Relaxed structures: Pnma La2TiO5(001) on F-43m ScPtSb(110)

2 cells of La2TiO5(001) on 3 of ScPtSb(110), with [010] along [1-1-2]; the film is strained by −0.2% and −1.0% in the plane and +0.7% along its normal. The learned potential PET-MAD placed the film on the substrate, for up to three pairs of terminations. DFT then relaxed up to 6 Å on each side of the interface, with the rest of the substrate held and the rest of the film rigid, and the same atoms of each slab alone.

The strained slab of Pnma La2TiO5(001) alone (32 La, 80 O and 16 Ti atoms), relaxed in r2SCAN+rVV10:
128
Lattice="4.482 6.3384 0 -8.9639 6.3384 0 0 0 38.4" pbc="T T F"
La -0.717 1.223 7.363
O -0.571 3.496 7.426
La 1.522 4.394 7.361
O 1.671 6.666 7.426
O -8.595 6.796 8.922
O -6.356 9.966 8.919
O -1.983 2.118 9.153
O 0.255 5.289 9.154
Ti -1.169 3.919 9.259
Ti 1.072 7.089 9.26
O -2.581 4.917 9.649
O -0.339 8.088 9.65
La -4.909 4.187 10.377
La -2.668 7.356 10.375
O -4.82 6.5 10.492
O -2.579 9.67 10.491
O -0.395 3.372 10.85
O 1.847 6.541 10.85
La -0.281 0.915 11.064
La 1.959 4.085 11.063
O -7.089 8.107 11.837
O -4.849 11.274 11.837
O -6.362 5.214 12.139
Ti -5.646 7.085 12.086
O -4.119 8.382 12.139
Ti -3.406 10.254 12.086
O -3.912 3.484 12.33
O -1.671 6.652 12.329
La -1.614 4.233 12.831
La 0.628 7.403 12.831
O -1.524 1.792 13.135
O 0.717 4.961 13.135
O -5.314 6.85 13.924
O -3.073 10.019 13.924
La -5.185 4.379 14.24
La -2.943 7.548 14.24
O -2.919 5.17 14.699
O -0.678 8.339 14.699
Ti -1.238 1.582 14.991
O -0.522 3.459 14.95
Ti 1.004 4.751 14.991
O 1.719 6.628 14.95
O 0.167 0.649 15.519
O 2.408 3.819 15.519
La -6.473 7.677 15.99
La -4.232 10.846 15.99
O -6.485 5.296 16.141
O -4.244 8.466 16.141
O -2.002 2.128 16.64
O 0.239 5.298 16.64
La -1.99 4.51 16.789
La 0.251 7.679 16.789
O -4.314 3.819 17.26
O -2.073 6.988 17.26
Ti -5.72 4.748 17.792
O -5.002 6.626 17.834
Ti -3.479 7.917 17.792
O -2.761 9.795 17.834
O -7.398 8.332 18.08
O -5.157 11.502 18.08
La -0.7 1.209 18.538
La 1.541 4.378 18.538
O -0.83 3.679 18.853
O 1.411 6.848 18.853
O -5.974 4.933 19.652
O -3.733 8.102 19.652
La -6.108 7.404 19.963
La -3.867 10.573 19.963
O -8.367 6.62 20.423
O -6.126 9.79 20.423
O -1.802 1.986 20.67
Ti -1.095 3.86 20.712
O 0.439 5.155 20.67
Ti 1.147 7.029 20.712
O -2.497 4.801 21.225
O -0.256 7.971 21.225
La -4.822 4.107 21.72
La -2.582 7.276 21.72
O -4.81 6.488 21.869
O -2.569 9.658 21.869
O -0.33 3.323 22.367
O 1.911 6.492 22.367
La -0.34 0.939 22.513
La 1.901 4.109 22.513
O -6.981 7.968 22.998
O -4.74 11.137 22.998
Ti -5.577 7.031 23.52
Ti -3.336 10.2 23.52
O -6.288 5.157 23.56
O -4.047 8.326 23.56
O -3.884 3.458 23.813
O -1.643 6.627 23.813
La -1.625 4.235 24.273
La 0.616 7.404 24.273
O -1.493 1.766 24.586
O 0.748 4.935 24.586
O -5.269 6.813 25.365
O -3.028 9.982 25.365
La -5.184 4.374 25.688
La -2.943 7.544 25.688
O -2.87 5.117 26.201
O -0.629 8.286 26.201
Ti -1.158 1.535 26.414
O -0.439 3.396 26.365
Ti 1.083 4.705 26.414
O 1.802 6.565 26.365
O 0.285 0.508 26.612
O 2.526 3.677 26.612
La -6.554 7.719 27.414
La -4.313 10.888 27.414
O -6.437 5.261 27.631
O -4.196 8.43 27.631
O -1.989 2.116 27.998
O 0.252 5.285 27.998
La -1.876 4.416 28.174
La 0.365 7.585 28.174
O -4.262 3.726 28.803
O -2.021 6.895 28.803
Ti -5.661 4.715 29.22
Ti -3.42 7.885 29.22
O -4.845 6.516 29.32
O -2.604 9.685 29.32
O -7.248 8.164 29.541
O -5.007 11.333 29.541
O -6.291 5.161 31.043
O -4.05 8.33 31.043
La -6.129 7.425 31.105
La -3.888 10.595 31.105
